Relaxed structures: Fm-3m ZrN(100) on Pm-3m Po(100)

1 cell of ZrN(100) on 1 of Po(100), with [01-1] along [010]; the film is strained by +2.4% and +2.4% in the plane and −0.6% along its normal. The learned potential PET-MAD placed the film on the substrate, for up to three pairs of terminations. DFT then relaxed up to 6 Å on each side of the interface, with the rest of the substrate held and the rest of the film rigid, and the same atoms of each slab alone.

The interface (6 N, 4 Po and 6 Zr atoms), relaxed in r2SCAN+rVV10:
16
Lattice="3.3151 0 0 0 3.3151 0 0 0 38.4" pbc="T T F"
Po 3.304 3.278 6.888
Po 0.005 3.299 10.325
Po 3.289 3.27 13.566
Po 2.18 2.178 17.179
N 0.612 0.616 20.345
Zr 2.276 2.28 20.251
N 2.273 2.277 22.482
Zr 0.616 0.62 22.567
N 0.616 0.62 24.808
Zr 2.273 2.277 24.808
Zr 0.616 0.62 27.084
N 2.273 2.277 27.084
Zr 2.274 2.277 29.346
N 0.618 0.619 29.381
Zr 0.617 0.621 31.514
N 2.278 2.278 31.692

The strained slab of Fm-3m ZrN(100) alone (6 N and 6 Zr atoms), relaxed in r2SCAN+rVV10:
12
Lattice="3.3151 0 0 0 3.3151 0 0 0 25.6" pbc="T T F"
N 0.637 0.639 7.112
Zr 2.294 2.297 7.255
Zr 0.637 0.639 9.441
N 2.294 2.297 9.364
N 0.636 0.639 11.661
Zr 2.294 2.297 11.661
Zr 0.636 0.639 13.938
N 2.294 2.297 13.938
N 0.639 0.639 16.234
Zr 2.295 2.297 16.199
Zr 0.638 0.64 18.367
N 2.299 2.298 18.546
